Relaxed structures from a DFT study of these cases:
- MoO2Br2 adsorbed on a full inhibitor layer of acetic acid (bound by AcOH + OH* → C2H3O2* + H2O; 5.4 per nm²) on amorphous Al2O3 with 7.2 OH per nm²
- the reaction [C2H3O2]* + MoO2Br2 → Br* + [C2H3O2]MoO2Br* at a full inhibitor layer of acetic acid (bound by AcOH + OH* → C2H3O2* + H2O; 5.4 per nm²) on amorphous Al2O3 with 7.2 OH per nm²
- the reaction O-H* + MoO2Br2 → O-MoO2Br* + HBr at a full inhibitor layer of acetic acid (bound by AcOH + OH* → C2H3O2* + H2O; 5.4 per nm²) on amorphous Al2O3 with 7.2 OH per nm²
- MoO2Br2 adsorbed on a full inhibitor layer of acetic acid (bound by AcOH + OH* → C2H3O2* + H2O; 5.4 per nm²), less one molecule per cell, on amorphous Al2O3 with 7.2 OH per nm²
- the reaction O-H* + MoO2Br2 → O-MoO2Br* + HBr at a full inhibitor layer of acetic acid (bound by AcOH + OH* → C2H3O2* + H2O; 5.4 per nm²), less one molecule per cell, on amorphous Al2O3 with 7.2 OH per nm²
- the reaction [C2H3O2]* + MoO2Br2 → Br* + [C2H3O2]MoO2Br* at a full inhibitor layer of acetic acid (bound by AcOH + OH* → C2H3O2* + H2O; 5.4 per nm²), less one molecule per cell, on amorphous Al2O3 with 7.2 OH per nm²
- the reaction MoO2Br2 → MoO2Br* + Br* at a full inhibitor layer of acetic acid (bound by AcOH + OH* → C2H3O2* + H2O; 5.4 per nm²), less one molecule per cell, on amorphous Al2O3 with 7.2 OH per nm²

They can include metastable forms and reference structures, such as a clean host or a free molecule. Learned potentials proposed many of the starting structures, and made any amorphous part.

A slab (Al36Br2C12H26MoO69), relaxed in r2SCAN+rVV10 with the first 52 atoms held:
146
Lattice="10.3634 0 0 -0.0736 10.699 0 0 0 30" pbc="T T F"
H 0.559 4.656 6
H 9.607 0.713 6.199
H 5.632 10.403 6.731
O 0.467 5.129 6.829
O 9.748 10.666 6.761
H 9.216 6.821 7.071
O 5.081 10.394 7.52
H 5.85 3.325 7.611
H 1.074 0.032 7.696
O 8.667 6.339 7.703
O 9.895 2.857 7.856
O 7.309 9.059 7.923
O 7.394 1.112 8.008
O 5.21 2.731 8.013
O 2.407 3.369 8.13
Al 9.449 4.684 8.081
Al 1.776 5.05 8.104
O 2.843 6.349 8.106
Al 8.641 10.293 8.097
O 1.708 0.529 8.281
Al 1.059 2.227 8.485
Al 5.694 1.061 8.626
O 7.882 4.029 8.639
O 9.609 8.793 8.656
Al 8.473 2.212 8.85
Al 5.698 9.097 8.78
Al 8.071 7.672 8.858
O 3.776 9.044 9.201
Al 3.864 3.176 9.336
O 0.419 4.942 9.326
O 9.387 0.712 9.424
Al 3.141 7.388 9.432
O 4.031 1.361 9.509
O 6.329 7.542 9.528
Al 2.936 10.63 9.5
O 5.972 10.427 9.972
Al 6.879 4.149 10.114
O 0.801 2.328 10.245
O 5.134 4.168 10.174
Al 10.305 8.272 10.16
O 1.593 7.613 10.329
O 9.011 7.104 10.36
O 7.605 2.534 10.503
O 2.728 4.054 10.619
Al 0.226 0.58 10.739
O 4.096 6.629 10.674
Al 0.954 4.024 10.781
O 1.936 10.629 10.955
O 7.274 5.504 11.122
Al 5.875 6.843 11.183
O 9.971 9.604 11.252
Al 4.009 4.947 11.604
Al 5.892 10.147 11.624
Al 8.892 5.905 11.667
O 10.039 4.523 11.907
Al 8.07 1.895 12.084
Al 2.004 7.331 12.115
O 6.399 8.496 12.121
O 9.737 1.288 12.235
O 6.902 0.642 12.522
O 2.442 5.676 12.553
O 5.285 5.94 12.628
O 4.456 10.622 12.568
Al 2.576 10.473 12.686
O 0.34 7.503 12.752
O 4.42 3.646 12.905
Al 10.073 9.147 12.93
O 2.897 8.611 13.037
O 7.703 3.248 13.152
O 2.352 1.484 13.326
O 8.593 5.934 13.407
O 0.888 10.258 13.545
Al 0.447 1.272 13.716
Al 6.059 3.558 13.713
Al 9.479 4.316 13.779
Al 5.645 0.479 13.922
Al 6.94 8.605 13.851
O 8.714 8.586 13.93
Al 3.556 2.525 14.073
O 0.155 2.919 14.248
Al 2.132 5.395 14.275
Al 5.095 6.172 14.336
Al 9.685 6.959 14.43
O 5.325 2.082 14.485
O 0.435 5.532 14.597
O 5.486 7.879 14.593
Al 3.667 8.357 14.67
O 6.788 10.163 14.747
O 3.419 6.508 14.84
O 2.729 3.851 14.966
O 6.105 4.867 14.957
O 4.13 10.266 15.057
O 9.533 0.904 15.253
O 0.463 8.058 15.437
O 8.688 4.015 15.482
H 2.107 3.543 15.665
O 8.429 6.692 15.85
Al 8.118 10.627 15.816
O 3.297 1.398 15.926
Al 9.717 2.623 15.882
Al 7.516 5.167 16.028
C 3.805 0.291 16.102
O 2.499 8.612 16.05
C 1.37 8.075 16.298
H 8.241 7.509 16.354
O 0.912 3.007 16.786
O 8.326 9.171 16.855
O 7.253 0.983 16.957
O 5.844 6.6 17.235
O 8.855 2.403 17.538
H 4.478 9.492 17.457
C 4.039 10.485 17.471
O 7.083 4.846 17.738
H 0.319 6.81 17.662
C 1.164 7.494 17.654
C 7.787 1.801 17.79
H 4.818 0.496 17.908
H 0.837 0.791 18.03
C 1.303 2.877 18.003
H 2.071 6.988 17.983
C 6.229 5.781 18.079
C 8.653 9.307 18.136
H 3.14 10.492 18.085
H 0.977 8.306 18.365
O 1.888 3.832 18.561
H 8.527 7.197 18.563
O 9.184 10.317 18.559
C 1.074 1.596 18.718
H 6.081 2.411 18.87
C 8.274 8.157 19.015
C 7.084 2.033 19.077
H 7.19 8.179 19.143
H 1.939 1.367 19.337
H 0.213 1.718 19.38
C 5.808 5.79 19.507
H 6.978 1.081 19.6
H 7.622 2.75 19.689
H 5.264 4.869 19.725
H 5.172 6.641 19.729
H 8.756 8.249 19.984
Br 9.894 4.868 20.055
H 6.694 5.784 20.145
O 2.709 6.058 20.274
Mo 1.949 4.595 20.605
Br 3.749 2.869 20.786
O 1.671 4.596 22.261

A slab (Al36Br2C12H26MoO69), relaxed in r2SCAN+rVV10 with the first 52 atoms held:
146
Lattice="10.3634 0 0 -0.0736 10.699 0 0 0 30" pbc="T T F"
H 0.559 4.656 6
H 9.607 0.713 6.199
H 5.632 10.403 6.731
O 0.467 5.129 6.829
O 9.748 10.666 6.761
H 9.216 6.821 7.071
O 5.081 10.394 7.52
H 5.85 3.325 7.611
H 1.074 0.032 7.696
O 8.667 6.339 7.703
O 9.895 2.857 7.856
O 7.309 9.059 7.923
O 7.394 1.112 8.008
O 5.21 2.731 8.013
O 2.407 3.369 8.13
Al 9.449 4.684 8.081
Al 1.776 5.05 8.104
O 2.843 6.349 8.106
Al 8.641 10.293 8.097
O 1.708 0.529 8.281
Al 1.059 2.227 8.485
Al 5.694 1.061 8.626
O 7.882 4.029 8.639
O 9.609 8.793 8.656
Al 8.473 2.212 8.85
Al 5.698 9.097 8.78
Al 8.071 7.672 8.858
O 3.776 9.044 9.201
Al 3.864 3.176 9.336
O 0.419 4.942 9.326
O 9.387 0.712 9.424
Al 3.141 7.388 9.432
O 4.031 1.361 9.509
O 6.329 7.542 9.528
Al 2.936 10.63 9.5
O 5.972 10.427 9.972
Al 6.879 4.149 10.114
O 0.801 2.328 10.245
O 5.134 4.168 10.174
Al 10.305 8.272 10.16
O 1.593 7.613 10.329
O 9.011 7.104 10.36
O 7.605 2.534 10.503
O 2.728 4.054 10.619
Al 0.226 0.58 10.739
O 4.096 6.629 10.674
Al 0.954 4.024 10.781
O 1.936 10.629 10.955
O 7.274 5.504 11.122
Al 5.875 6.843 11.183
O 9.971 9.604 11.252
Al 4.009 4.947 11.604
Al 5.892 10.138 11.623
Al 8.904 5.892 11.662
O 10.04 4.499 11.922
Al 8.07 1.891 12.084
Al 1.985 7.329 12.105
O 6.384 8.483 12.125
O 9.744 1.303 12.243
O 6.897 0.642 12.521
O 2.429 5.685 12.541
O 5.275 5.949 12.616
O 4.445 10.613 12.553
O 0.316 7.489 12.727
Al 2.564 10.465 12.693
O 4.45 3.654 12.922
Al 10.061 9.132 12.928
O 2.877 8.595 13.045
O 7.741 3.231 13.187
O 2.335 1.472 13.338
O 8.571 5.926 13.386
O 0.867 10.247 13.561
Al 0.411 1.251 13.742
Al 6.092 3.552 13.763
Al 9.407 4.31 13.828
Al 5.628 0.463 13.906
Al 6.917 8.545 13.856
O 8.695 8.597 13.924
Al 3.558 2.527 14.054
Al 2.097 5.407 14.255
Al 5.108 6.13 14.323
O 0.152 2.906 14.358
Al 9.622 6.945 14.436
O 5.326 2.064 14.483
O 0.394 5.526 14.601
O 5.46 7.839 14.615
Al 3.65 8.309 14.665
O 6.731 10.108 14.726
H 1.578 3.363 14.837
O 2.508 3.77 14.834
O 3.423 6.44 14.856
O 6.141 4.876 14.954
O 4.082 10.227 15.03
O 9.41 0.899 15.197
O 0.453 8.045 15.391
O 8.633 4.011 15.549
O 8.322 6.702 15.772
Al 8.07 10.552 15.773
O 3.342 1.386 15.925
Al 9.559 2.559 15.939
C 3.797 0.256 16.083
O 2.492 8.533 16.064
Al 7.466 5.143 16.293
C 1.316 8.1 16.291
H 8.232 7.462 16.374
O 7.173 0.859 16.937
O 0.744 2.431 16.936
O 8.343 9.172 16.871
O 6.129 6.211 17.295
H 4.54 9.465 17.403
C 3.995 10.404 17.447
O 6.264 4.06 17.476
O 8.635 2.375 17.619
H 0.023 7.192 17.715
C 0.998 7.669 17.68
C 7.631 1.649 17.831
C 5.664 5.132 17.783
H 3.574 5.003 17.937
H 4.656 0.446 17.986
C 1.131 2.995 17.984
O 8.586 5.259 17.986
H 1.766 6.98 18.035
H 3.056 10.258 17.979
H 3.107 2.306 18.115
C 8.723 9.424 18.123
H 1.002 8.536 18.344
O 0.63 4.104 18.375
O 9.446 10.364 18.398
C 4.426 5.139 18.611
C 2.233 2.379 18.765
H 8.015 7.49 18.751
H 1.926 1.364 19.025
H 5.893 1.978 18.96
C 6.921 1.662 19.138
H 4.315 6.093 19.122
C 8.134 8.498 19.141
H 4.438 4.322 19.327
Mo 9.403 4.793 19.448
H 7.124 8.856 19.366
H 6.911 0.647 19.537
H 2.444 2.946 19.665
H 7.384 2.33 19.853
O 10.21 6.138 20.023
H 8.721 8.503 20.056
Br 7.336 5.049 20.796
Br 9.933 2.812 20.902

A slab (Al36C12H26O67), relaxed in r2SCAN+rVV10 with the first 52 atoms held:
141
Lattice="10.3634 0 0 -0.0736 10.699 0 0 0 27.5" pbc="T T F"
H 0.559 4.656 6
H 9.607 0.713 6.199
H 5.632 10.403 6.731
O 0.467 5.129 6.829
O 9.748 10.666 6.761
H 9.216 6.821 7.071
O 5.081 10.394 7.52
H 5.85 3.325 7.611
H 1.074 0.032 7.696
O 8.667 6.339 7.703
O 9.895 2.857 7.856
O 7.309 9.059 7.923
O 7.394 1.112 8.008
O 5.21 2.731 8.013
O 2.407 3.369 8.13
Al 9.449 4.684 8.081
Al 1.776 5.05 8.104
O 2.843 6.349 8.106
Al 8.641 10.293 8.097
O 1.708 0.529 8.281
Al 1.059 2.227 8.485
Al 5.694 1.061 8.626
O 7.882 4.029 8.639
O 9.609 8.793 8.656
Al 8.473 2.212 8.85
Al 5.698 9.097 8.78
Al 8.071 7.672 8.858
O 3.776 9.044 9.201
Al 3.864 3.176 9.336
O 0.419 4.942 9.326
O 9.387 0.712 9.424
Al 3.141 7.388 9.432
O 4.031 1.361 9.509
O 6.329 7.542 9.528
Al 2.936 10.63 9.5
O 5.972 10.427 9.972
Al 6.879 4.149 10.114
O 0.801 2.328 10.245
O 5.134 4.168 10.174
Al 10.305 8.272 10.16
O 1.593 7.613 10.329
O 9.011 7.104 10.36
O 7.605 2.534 10.503
O 2.728 4.054 10.619
Al 0.226 0.58 10.739
O 4.096 6.629 10.674
Al 0.954 4.024 10.781
O 1.936 10.629 10.955
O 7.274 5.504 11.122
Al 5.875 6.843 11.183
O 9.971 9.604 11.252
Al 4.009 4.947 11.604
Al 5.891 10.151 11.624
Al 8.891 5.905 11.669
O 10.038 4.526 11.906
Al 8.073 1.896 12.085
Al 2.003 7.33 12.116
O 6.403 8.5 12.12
O 9.737 1.285 12.235
O 6.905 0.643 12.524
O 2.441 5.676 12.55
O 5.285 5.942 12.627
O 4.459 10.621 12.575
Al 2.575 10.474 12.685
O 0.339 7.504 12.755
O 4.428 3.64 12.894
Al 10.074 9.149 12.931
O 2.896 8.611 13.041
O 7.709 3.248 13.156
O 2.355 1.483 13.318
O 8.59 5.931 13.413
O 0.888 10.26 13.543
Al 0.451 1.276 13.717
Al 6.06 3.555 13.706
Al 9.482 4.312 13.78
Al 6.941 8.615 13.849
Al 5.649 0.482 13.927
O 8.714 8.586 13.935
Al 3.555 2.528 14.069
O 0.16 2.925 14.233
Al 2.136 5.385 14.272
Al 5.098 6.175 14.335
Al 9.685 6.957 14.428
O 5.329 2.083 14.487
O 0.438 5.537 14.598
O 5.492 7.883 14.589
Al 3.671 8.356 14.672
O 3.423 6.508 14.833
O 6.801 10.174 14.757
O 2.727 3.846 14.95
O 6.114 4.869 14.944
O 4.14 10.253 15.071
O 9.558 0.92 15.263
O 0.456 8.068 15.438
O 8.706 4.009 15.504
H 2.096 3.541 15.664
Al 8.148 10.637 15.809
O 3.293 1.397 15.899
Al 9.781 2.641 15.907
O 8.434 6.683 15.869
Al 7.521 5.155 16.017
C 3.788 0.291 16.095
O 2.497 8.59 16.06
H 8.227 7.51 16.346
C 1.386 8 16.269
O 0.974 3.031 16.739
O 8.354 9.182 16.85
O 7.305 0.972 16.993
O 5.725 6.583 17.17
C 1.238 7.232 17.54
H 4.343 9.479 17.501
C 3.985 10.505 17.48
O 8.895 2.416 17.57
H 2.073 6.533 17.634
H 0.298 6.686 17.556
O 6.955 4.826 17.696
C 7.835 1.802 17.813
H 4.829 0.469 17.883
C 1.585 3.06 17.913
C 5.986 5.67 17.958
O 2.447 3.887 18.147
C 8.723 9.28 18.119
H 3.091 10.617 18.093
H 1.29 7.926 18.384
H 0.852 1.095 18.454
H 8.595 7.171 18.541
O 9.327 10.243 18.554
C 1.174 2.024 18.921
H 6.105 2.349 18.897
H 4.409 4.74 18.998
H 7.198 8.113 19.014
C 8.291 8.124 18.978
C 7.125 2.023 19.105
C 5.219 5.444 19.22
H 0.314 2.403 19.477
H 7.079 1.074 19.642
H 1.99 1.86 19.623
H 4.766 6.374 19.555
H 7.634 2.775 19.701
H 5.853 5.015 19.995
H 8.7 8.225 19.979

A slab (Al36C12H26O67), relaxed in r2SCAN+rVV10 with the first 52 atoms held:
141
Lattice="10.3634 0 0 -0.0736 10.699 0 0 0 27.5" pbc="T T F"
H 0.559 4.656 6
H 9.607 0.713 6.199
H 5.632 10.403 6.731
O 0.467 5.129 6.829
O 9.748 10.666 6.761
H 9.216 6.821 7.071
O 5.081 10.394 7.52
H 5.85 3.325 7.611
H 1.074 0.032 7.696
O 8.667 6.339 7.703
O 9.895 2.857 7.856
O 7.309 9.059 7.923
O 7.394 1.112 8.008
O 5.21 2.731 8.013
O 2.407 3.369 8.13
Al 9.449 4.684 8.081
Al 1.776 5.05 8.104
O 2.843 6.349 8.106
Al 8.641 10.293 8.097
O 1.708 0.529 8.281
Al 1.059 2.227 8.485
Al 5.694 1.061 8.626
O 7.882 4.029 8.639
O 9.609 8.793 8.656
Al 8.473 2.212 8.85
Al 5.698 9.097 8.78
Al 8.071 7.672 8.858
O 3.776 9.044 9.201
Al 3.864 3.176 9.336
O 0.419 4.942 9.326
O 9.387 0.712 9.424
Al 3.141 7.388 9.432
O 4.031 1.361 9.509
O 6.329 7.542 9.528
Al 2.936 10.63 9.5
O 5.972 10.427 9.972
Al 6.879 4.149 10.114
O 0.801 2.328 10.245
O 5.134 4.168 10.174
Al 10.305 8.272 10.16
O 1.593 7.613 10.329
O 9.011 7.104 10.36
O 7.605 2.534 10.503
O 2.728 4.054 10.619
Al 0.226 0.58 10.739
O 4.096 6.629 10.674
Al 0.954 4.024 10.781
O 1.936 10.629 10.955
O 7.274 5.504 11.122
Al 5.875 6.843 11.183
O 9.971 9.604 11.252
Al 4.009 4.947 11.604
Al 5.891 10.151 11.624
Al 8.891 5.905 11.669
O 10.038 4.527 11.906
Al 8.073 1.896 12.085
Al 2.003 7.33 12.116
O 6.403 8.5 12.12
O 9.737 1.285 12.235
O 6.905 0.643 12.525
O 2.442 5.676 12.55
O 5.285 5.942 12.627
O 4.459 10.621 12.575
Al 2.575 10.474 12.685
O 0.339 7.504 12.756
O 4.428 3.64 12.894
Al 10.074 9.149 12.931
O 2.895 8.611 13.042
O 7.708 3.248 13.156
O 2.355 1.483 13.318
O 8.59 5.932 13.413
O 0.888 10.26 13.544
Al 0.451 1.276 13.717
Al 6.06 3.555 13.706
Al 9.482 4.313 13.78
Al 6.941 8.616 13.849
Al 5.649 0.482 13.927
O 8.714 8.587 13.936
Al 3.555 2.528 14.069
O 0.16 2.925 14.233
Al 2.136 5.385 14.272
Al 5.098 6.175 14.335
Al 9.686 6.957 14.428
O 5.329 2.083 14.487
O 0.438 5.537 14.597
O 5.492 7.884 14.588
Al 3.67 8.356 14.672
O 3.423 6.507 14.833
O 6.801 10.174 14.757
O 2.727 3.846 14.949
O 6.114 4.869 14.945
O 4.14 10.253 15.071
O 9.558 0.92 15.262
O 0.458 8.066 15.438
O 8.706 4.01 15.503
H 2.095 3.54 15.662
Al 8.148 10.637 15.809
O 3.293 1.396 15.901
Al 9.78 2.642 15.906
O 8.435 6.683 15.869
Al 7.521 5.155 16.017
C 3.79 0.291 16.096
O 2.498 8.59 16.061
H 8.226 7.511 16.346
C 1.386 8.003 16.273
O 0.973 3.032 16.738
O 8.353 9.182 16.852
O 7.306 0.973 16.994
O 5.729 6.585 17.168
C 1.238 7.238 17.544
H 4.327 9.472 17.503
C 3.994 10.505 17.48
O 8.895 2.417 17.569
H 2.017 6.469 17.583
H 0.262 6.765 17.605
O 6.955 4.825 17.697
C 7.836 1.803 17.814
H 4.863 0.451 17.865
C 1.579 3.071 17.914
C 5.987 5.671 17.957
O 2.434 3.907 18.146
C 8.721 9.283 18.121
H 3.113 10.646 18.106
H 1.399 7.908 18.392
H 0.852 1.106 18.462
H 8.552 7.175 18.54
O 9.329 10.244 18.554
C 1.174 2.037 18.925
H 6.103 2.339 18.899
H 4.404 4.745 18.991
H 7.188 8.149 19.04
C 8.279 8.134 18.984
C 7.127 2.023 19.106
C 5.216 5.445 19.216
H 0.315 2.416 19.484
H 7.091 1.076 19.647
H 1.993 1.876 19.625
H 4.765 6.376 19.552
H 7.631 2.781 19.697
H 5.846 5.013 19.992
H 8.707 8.224 19.978

A slab (Al36Br2C12H26MoO69), relaxed in r2SCAN+rVV10 with the first 52 atoms held:
146
Lattice="10.3634 0 0 -0.0736 10.699 0 0 0 30" pbc="T T F"
H 0.559 4.656 6
H 9.607 0.713 6.199
H 5.632 10.403 6.731
O 0.467 5.129 6.829
O 9.748 10.666 6.761
H 9.216 6.821 7.071
O 5.081 10.394 7.52
H 5.85 3.325 7.611
H 1.074 0.032 7.696
O 8.667 6.339 7.703
O 9.895 2.857 7.856
O 7.309 9.059 7.923
O 7.394 1.112 8.008
O 5.21 2.731 8.013
O 2.407 3.369 8.13
Al 9.449 4.684 8.081
Al 1.776 5.05 8.104
O 2.843 6.349 8.106
Al 8.641 10.293 8.097
O 1.708 0.529 8.281
Al 1.059 2.227 8.485
Al 5.694 1.061 8.626
O 7.882 4.029 8.639
O 9.609 8.793 8.656
Al 8.473 2.212 8.85
Al 5.698 9.097 8.78
Al 8.071 7.672 8.858
O 3.776 9.044 9.201
Al 3.864 3.176 9.336
O 0.419 4.942 9.326
O 9.387 0.712 9.424
Al 3.141 7.388 9.432
O 4.031 1.361 9.509
O 6.329 7.542 9.528
Al 2.936 10.63 9.5
O 5.972 10.427 9.972
Al 6.879 4.149 10.114
O 0.801 2.328 10.245
O 5.134 4.168 10.174
Al 10.305 8.272 10.16
O 1.593 7.613 10.329
O 9.011 7.104 10.36
O 7.605 2.534 10.503
O 2.728 4.054 10.619
Al 0.226 0.58 10.739
O 4.096 6.629 10.674
Al 0.954 4.024 10.781
O 1.936 10.629 10.955
O 7.274 5.504 11.122
Al 5.875 6.843 11.183
O 9.971 9.604 11.252
Al 4.009 4.947 11.604
Al 5.895 10.154 11.634
Al 8.874 5.893 11.662
O 10.025 4.533 11.916
Al 8.076 1.89 12.087
Al 2.118 7.383 12.127
O 6.437 8.494 12.088
O 9.748 1.303 12.237
O 6.931 0.624 12.546
O 2.462 5.689 12.526
O 5.302 5.878 12.575
O 4.475 10.64 12.609
Al 2.584 10.442 12.721
O 0.451 7.592 12.806
O 4.388 3.596 12.871
Al 10.073 9.211 12.931
O 7.711 3.262 13.143
O 2.979 8.622 13.087
O 2.319 1.488 13.296
O 8.612 6.002 13.442
Al 6.028 3.506 13.647
O 0.87 10.283 13.594
Al 0.425 1.305 13.74
Al 9.436 4.338 13.816
Al 6.982 8.569 13.821
O 8.76 8.554 13.936
Al 5.662 0.433 13.969
Al 3.557 2.471 14.063
Al 2.171 5.362 14.233
O 0.126 2.953 14.328
Al 5.101 6.14 14.26
Al 9.876 6.992 14.254
O 5.34 2.049 14.471
O 0.467 5.498 14.512
O 5.546 7.812 14.485
O 3.45 6.44 14.827
O 6.8 10.094 14.768
O 2.719 3.817 14.95
O 6.002 4.783 14.878
Al 3.751 8.284 14.941
O 9.419 0.982 15.183
O 4.1 10.229 15.186
O 8.584 4.096 15.523
H 2.078 3.495 15.602
O 2.079 8.549 15.662
O 3.235 1.447 15.798
Al 8.138 10.59 15.824
Al 9.583 2.654 15.9
O 0.095 7.629 15.854
C 3.61 0.307 16.1
Al 7.158 4.822 16.215
C 1.262 7.821 16.299
O 7.017 6.476 16.784
O 4.557 7.898 16.783
O 8.716 9.322 16.881
O 7.211 0.804 17.044
O 0.589 3.307 17.056
H 2.455 6.427 17.307
O 6.297 3.714 17.351
O 8.709 2.347 17.542
C 3.44 10.54 17.505
C 1.682 7.161 17.561
H 3.054 9.531 17.562
O 4.705 5.244 17.654
C 5.148 4.09 17.799
C 7.774 1.577 17.883
Mo 5.759 7.282 17.905
C 9.484 9.596 17.913
H 4.46 10.494 17.904
O 9.761 4.891 17.991
H 0.847 6.678 18.048
O 10.124 10.64 18.009
H 2.897 0.525 18.08
H 3.326 3.063 18.095
C 0.163 3.863 18.111
H 2.171 7.859 18.238
O 6.534 8.677 18.428
H 4.769 2.097 18.494
C 4.325 3.085 18.531
H 9.253 7.577 18.597
H 9.145 5.128 18.792
C 9.48 8.562 18.994
C 7.379 1.538 19.315
H 0.732 2.3 19.409
C 0.566 3.375 19.45
H 6.521 0.891 19.473
H 0.054 8.578 19.547
H 4.239 3.422 19.567
H 7.203 2.551 19.679
H 1.502 3.873 19.726
H 8.668 8.805 19.682
Br 7.454 5.618 19.8
H 8.232 1.13 19.865
Br 4.295 7.184 19.964
H 10.18 3.637 20.196

A slab (Al36BrC12H25MoO69), relaxed in r2SCAN+rVV10 with the first 52 atoms held:
144
Lattice="10.3634 0 0 -0.0736 10.699 0 0 0 30" pbc="T T F"
H 0.559 4.656 6
H 9.607 0.713 6.199
H 5.632 10.403 6.731
O 0.467 5.129 6.829
O 9.748 10.666 6.761
H 9.216 6.821 7.071
O 5.081 10.394 7.52
H 5.85 3.325 7.611
H 1.074 0.032 7.696
O 8.667 6.339 7.703
O 9.895 2.857 7.856
O 7.309 9.059 7.923
O 7.394 1.112 8.008
O 5.21 2.731 8.013
O 2.407 3.369 8.13
Al 9.449 4.684 8.081
Al 1.776 5.05 8.104
O 2.843 6.349 8.106
Al 8.641 10.293 8.097
O 1.708 0.529 8.281
Al 1.059 2.227 8.485
Al 5.694 1.061 8.626
O 7.882 4.029 8.639
O 9.609 8.793 8.656
Al 8.473 2.212 8.85
Al 5.698 9.097 8.78
Al 8.071 7.672 8.858
O 3.776 9.044 9.201
Al 3.864 3.176 9.336
O 0.419 4.942 9.326
O 9.387 0.712 9.424
Al 3.141 7.388 9.432
O 4.031 1.361 9.509
O 6.329 7.542 9.528
Al 2.936 10.63 9.5
O 5.972 10.427 9.972
Al 6.879 4.149 10.114
O 0.801 2.328 10.245
O 5.134 4.168 10.174
Al 10.305 8.272 10.16
O 1.593 7.613 10.329
O 9.011 7.104 10.36
O 7.605 2.534 10.503
O 2.728 4.054 10.619
Al 0.226 0.58 10.739
O 4.096 6.629 10.674
Al 0.954 4.024 10.781
O 1.936 10.629 10.955
O 7.274 5.504 11.122
Al 5.875 6.843 11.183
O 9.971 9.604 11.252
Al 4.009 4.947 11.604
Al 5.897 10.157 11.633
Al 8.871 5.896 11.662
O 10.017 4.543 11.901
Al 8.082 1.904 12.094
Al 2.109 7.371 12.124
O 6.423 8.497 12.104
O 9.741 1.283 12.23
O 6.931 0.636 12.539
O 2.459 5.682 12.522
O 5.307 5.885 12.583
O 4.477 10.638 12.61
Al 2.587 10.45 12.719
O 0.446 7.595 12.801
O 4.401 3.608 12.884
Al 10.072 9.216 12.929
O 2.979 8.613 13.086
O 7.714 3.272 13.164
O 2.331 1.484 13.301
O 8.6 6.003 13.444
O 0.884 10.277 13.581
Al 0.432 1.3 13.73
Al 6.032 3.519 13.667
Al 9.439 4.343 13.811
Al 6.974 8.58 13.836
O 8.755 8.561 13.929
Al 5.674 0.453 13.953
Al 3.551 2.484 14.085
O 0.091 2.951 14.241
Al 2.167 5.336 14.236
Al 9.874 6.989 14.242
Al 5.099 6.138 14.266
O 5.352 2.059 14.48
O 0.464 5.501 14.49
O 5.562 7.803 14.545
O 3.444 6.438 14.804
O 6.8 10.12 14.771
O 2.703 3.806 14.944
O 6.033 4.801 14.919
Al 3.681 8.28 14.888
O 9.486 0.962 15.192
O 4.071 10.194 15.181
O 8.674 4.128 15.59
H 2.063 3.502 15.651
O 2.024 8.52 15.662
O 3.286 1.447 15.798
Al 8.167 10.606 15.806
Al 9.716 2.653 15.911
O 0.046 7.591 15.871
C 3.622 0.297 16.096
Al 7.22 4.838 16.226
C 1.2 7.829 16.329
O 0.921 2.963 16.733
O 4.373 7.83 16.794
O 8.606 9.23 16.806
O 7.096 6.492 16.888
O 7.348 0.878 17.052
O 6.489 3.835 17.531
H 2.412 6.57 17.493
C 3.462 10.556 17.511
O 8.893 2.381 17.571
C 1.574 7.253 17.647
H 3.025 9.568 17.59
O 4.83 5.302 17.731
Mo 5.734 7.381 17.767
C 7.966 1.605 17.9
C 1.335 3.324 17.94
C 9.333 9.358 17.886
H 4.488 10.48 17.89
C 5.357 4.216 18.034
H 2.963 0.58 18.083
O 2.017 4.32 18.081
H 0.754 6.691 18.075
O 6.385 8.89 18.135
O 10.087 10.309 18.068
H 1.908 8.032 18.334
H 8.906 7.332 18.479
H 4.744 2.283 18.676
H 0.681 1.447 18.817
C 9.155 8.291 18.93
C 4.733 3.311 19.038
C 0.967 2.453 19.11
C 7.623 1.476 19.342
H 3.726 3.651 19.255
H 6.676 0.962 19.482
H 0.118 2.916 19.618
H 10.044 8.221 19.551
H 8.316 8.587 19.563
H 8.42 0.874 19.79
H 1.797 2.444 19.816
H 7.631 2.451 19.824
H 5.345 3.352 19.943
Br 5.254 6.965 20.162
